Relaxed surfaces of GaCuAu2Zn2 (P-3m1)

Miller indices refer to the conventional cell with roughly a = 4.4 Å, c = 5.3 Å. A slab's termination, or an adsorbate's site, needn't be the most stable one. Unless it was free, the lattice is the bulk crystal's, which may come from another functional.

A (11-20) slab (8 Au, 4 Cu, 4 Ga and 8 Zn atoms), relaxed in r2SCAN with the first 12 atoms held:
24
Lattice="5.4196 0 0 0 7.5886 0 0 0 20.7919" pbc="T T F"
Ga 0 0 9.301
Cu 2.71 0 9.301
Zn 1.809 2.53 9.301
Au 4.393 2.53 9.301
Au 1.026 5.059 9.301
Zn 3.611 5.059 9.301
Au 1.026 1.265 11.491
Zn 3.611 1.265 11.491
Ga 0 3.794 11.491
Cu 2.71 3.794 11.491
Zn 1.809 6.324 11.491
Au 4.393 6.324 11.491
Ga 0 3.794 6.873
Zn 3.71 1.166 7.05
Au 1.08 1.404 7.057
Au 4.339 6.184 7.057
Zn 1.709 6.422 7.05
Cu 2.71 3.794 7.268
Cu 2.71 0 13.524
Au 4.339 2.39 13.734
Zn 1.709 2.628 13.742
Zn 3.71 4.961 13.742
Au 1.08 5.199 13.734
Ga 0 0 13.919

A (11-20) slab (8 Au, 4 Cu, 4 Ga and 8 Zn atoms), relaxed in r2SCAN with the first 12 atoms held:
24
Lattice="5.4196 0 0 0 7.5886 0 0 0 20.7919" pbc="T T F"
Ga 0 3.794 5.623
Zn 3.71 1.166 5.8
Au 1.08 1.404 5.807
Au 4.339 6.184 5.807
Zn 1.709 6.422 5.8
Cu 2.71 3.794 6.018
Ga 0 0 8.051
Cu 2.71 0 8.051
Zn 1.809 2.53 8.051
Au 4.393 2.53 8.051
Au 1.026 5.059 8.051
Zn 3.611 5.059 8.051
Zn 3.823 1.206 10.228
Cu 2.71 3.794 10.171
Zn 1.597 6.383 10.228
Au 1.204 1.402 10.339
Au 4.216 6.187 10.339
Ga 0 3.794 10.444
Cu 2.71 0 12.227
Ga 0 0 12.616
Au 4.337 2.343 12.575
Zn 1.749 2.704 12.611
Zn 3.67 4.884 12.611
Au 1.082 5.246 12.575

A (11-20) slab with H added as an adsorbate (8 Au, 4 Cu, 4 Ga, 1 H and 8 Zn atoms), relaxed in r2SCAN with the first 12 atoms held:
25
Lattice="5.4196 0 0 0 7.5886 0 0 0 20.7919" pbc="T T F"
Ga 0 3.794 5.623
Zn 3.71 1.166 5.8
Au 1.08 1.404 5.807
Au 4.339 6.184 5.807
Zn 1.709 6.422 5.8
Cu 2.71 3.794 6.018
Ga 0 0 8.051
Cu 2.71 0 8.051
Zn 1.809 2.53 8.051
Au 4.393 2.53 8.051
Au 1.026 5.059 8.051
Zn 3.611 5.059 8.051
Ga 5.199 4.023 10.246
Cu 2.516 3.908 10.265
Au 3.825 6.366 10.342
Zn 1.211 6.533 10.278
Zn 3.669 1.41 10.383
Au 1.064 1.588 10.362
Cu 2.366 7.532 12.368
Au 4.795 2.675 12.507
Ga 5.114 7.552 12.541
Au 1.022 5.103 12.553
Zn 2.134 2.597 12.709
Zn 3.622 5.021 12.683
H 2.268 1.073 13.536

A (11-20) slab with H added as an adsorbate (8 Au, 4 Cu, 4 Ga, 1 H and 8 Zn atoms), relaxed in r2SCAN with the first 12 atoms held:
25
Lattice="5.4196 0 0 0 7.5886 0 0 0 20.7919" pbc="T T F"
Ga 0 3.794 5.623
Zn 3.71 1.166 5.8
Au 1.08 1.404 5.807
Au 4.339 6.184 5.807
Zn 1.709 6.422 5.8
Cu 2.71 3.794 6.018
Ga 0 0 8.051
Cu 2.71 0 8.051
Zn 1.809 2.53 8.051
Au 4.393 2.53 8.051
Au 1.026 5.059 8.051
Zn 3.611 5.059 8.051
Zn 3.934 0.938 10.129
Cu 2.836 3.612 10.209
Au 1.329 1.179 10.265
Ga 0.106 3.637 10.373
Zn 1.628 6.074 10.421
Au 4.292 5.946 10.474
Cu 2.764 7.43 12.228
Au 4.128 2.296 12.362
Ga 0.1 0.15 12.538
Zn 1.593 2.868 12.497
Zn 3.553 4.863 12.822
Au 1.042 5.424 13.056
H 4.971 4.987 13.869

A (11-20) slab with H added as an adsorbate (8 Au, 4 Cu, 4 Ga, 1 H and 8 Zn atoms), relaxed in r2SCAN with the first 12 atoms held:
25
Lattice="5.4196 0 0 0 7.5886 0 0 0 20.7919" pbc="T T F"
Ga 0 3.794 5.623
Zn 3.71 1.166 5.8
Au 1.08 1.404 5.807
Au 4.339 6.184 5.807
Zn 1.709 6.422 5.8
Cu 2.71 3.794 6.018
Ga 0 0 8.051
Cu 2.71 0 8.051
Zn 1.809 2.53 8.051
Au 4.393 2.53 8.051
Au 1.026 5.059 8.051
Zn 3.611 5.059 8.051
Cu 2.553 4.098 10.177
Au 4.095 6.473 10.158
Zn 1.441 6.66 10.157
Ga 5.244 3.99 10.38
Zn 3.874 1.577 10.503
Au 1.241 1.699 10.585
Cu 2.694 0.009 12.188
Au 1.222 5.371 12.48
Ga 5.32 0.115 12.571
Zn 2.387 2.995 12.596
Zn 3.874 5.274 12.612
Au 5.026 2.77 12.84
H 4.994 2.63 14.44
